Relaxed surfaces of HfGeS (P4/nmm)

Miller indices refer to the conventional cell with roughly a = 3.6 Å, c = 7.9 Å. A slab's termination, or an adsorbate's site, needn't be the most stable one. Unless it was free, the lattice is the bulk crystal's, which may come from another functional.

A (001) slab (4 Ge, 4 Hf and 4 S atoms), relaxed in RPBE:
12
Lattice="3.6665 0 0 0 3.6665 0 0 0 29.155" pbc="T T F"
S 2.75 2.75 7.406
Hf 0.917 0.917 8.381
Ge 2.75 0.917 10.556
Ge 0.917 2.75 10.556
Hf 2.75 2.75 12.767
S 0.917 0.917 13.618
S 2.75 2.75 15.537
Hf 0.917 0.917 16.388
Ge 2.75 0.917 18.599
Ge 0.917 2.75 18.599
Hf 2.75 2.75 20.774
S 0.917 0.917 21.749

A (001) slab with H added as an adsorbate (16 Ge, 1 H, 16 Hf and 16 S atoms), relaxed in RPBE with the first 24 atoms held:
49
Lattice="7.3331 0 0 0 7.3331 0 0 0 29.155" pbc="T T F"
S 2.75 2.75 6.156
S 6.416 2.75 6.156
S 2.75 6.416 6.156
S 6.416 6.416 6.156
Hf 0.917 0.917 7.131
Hf 4.583 0.917 7.131
Hf 0.917 4.583 7.131
Hf 4.583 4.583 7.131
Ge 2.75 0.917 9.306
Ge 6.416 0.917 9.306
Ge 0.917 2.75 9.306
Ge 4.583 2.75 9.306
Ge 2.75 4.583 9.306
Ge 6.416 4.583 9.306
Ge 0.917 6.416 9.306
Ge 4.583 6.416 9.306
Hf 2.75 2.75 11.517
Hf 6.416 2.75 11.517
Hf 2.75 6.416 11.517
Hf 6.416 6.416 11.517
S 0.917 0.917 12.368
S 4.583 0.917 12.368
S 0.917 4.583 12.368
S 4.583 4.583 12.368
S 2.75 2.75 14.287
S 6.416 2.75 14.278
S 2.75 6.416 14.278
S 6.416 6.416 14.28
Hf 0.92 0.92 15.138
Hf 4.58 0.92 15.138
Hf 0.92 4.58 15.138
Hf 4.58 4.58 15.138
Ge 6.416 0.924 17.338
Ge 6.416 4.576 17.338
Ge 0.924 6.416 17.338
Ge 4.576 6.416 17.338
Ge 2.75 0.918 17.366
Ge 0.918 2.75 17.366
Ge 4.582 2.75 17.366
Ge 2.75 4.582 17.366
Hf 6.416 6.416 19.521
Hf 6.416 2.75 19.558
Hf 2.75 6.416 19.558
Hf 2.75 2.75 19.672
S 0.867 0.867 20.493
S 4.633 0.867 20.493
S 0.867 4.633 20.493
S 4.633 4.633 20.493
H 2.75 2.75 21.51

A (001) slab with H added as an adsorbate (16 Ge, 1 H, 16 Hf and 16 S atoms), relaxed in RPBE with the first 24 atoms held:
49
Lattice="7.3331 0 0 0 7.3331 0 0 0 29.155" pbc="T T F"
S 2.75 2.75 6.156
S 6.416 2.75 6.156
S 2.75 6.416 6.156
S 6.416 6.416 6.156
Hf 0.917 0.917 7.131
Hf 4.583 0.917 7.131
Hf 0.917 4.583 7.131
Hf 4.583 4.583 7.131
Ge 2.75 0.917 9.306
Ge 6.416 0.917 9.306
Ge 0.917 2.75 9.306
Ge 4.583 2.75 9.306
Ge 2.75 4.583 9.306
Ge 6.416 4.583 9.306
Ge 0.917 6.416 9.306
Ge 4.583 6.416 9.306
Hf 2.75 2.75 11.517
Hf 6.416 2.75 11.517
Hf 2.75 6.416 11.517
Hf 6.416 6.416 11.517
S 0.917 0.917 12.368
S 4.583 0.917 12.368
S 0.917 4.583 12.368
S 4.583 4.583 12.368
S 2.745 2.745 14.292
S 6.419 2.745 14.292
S 2.745 6.419 14.292
S 6.419 6.419 14.292
Hf 0.916 0.916 15.148
Hf 4.582 0.916 15.128
Hf 0.916 4.582 15.128
Hf 4.582 4.582 15.123
Ge 4.582 2.745 17.325
Ge 2.745 4.582 17.325
Ge 6.419 4.582 17.325
Ge 4.582 6.419 17.325
Ge 2.748 0.915 17.365
Ge 6.416 0.915 17.365
Ge 0.915 2.748 17.365
Ge 0.915 6.416 17.365
Hf 2.811 2.811 19.492
Hf 6.353 2.811 19.492
Hf 2.811 6.353 19.492
Hf 6.353 6.353 19.492
S 0.915 0.915 20.461
S 4.582 0.916 20.517
S 0.916 4.582 20.517
S 4.582 4.582 20.502
H 0.915 0.915 21.823
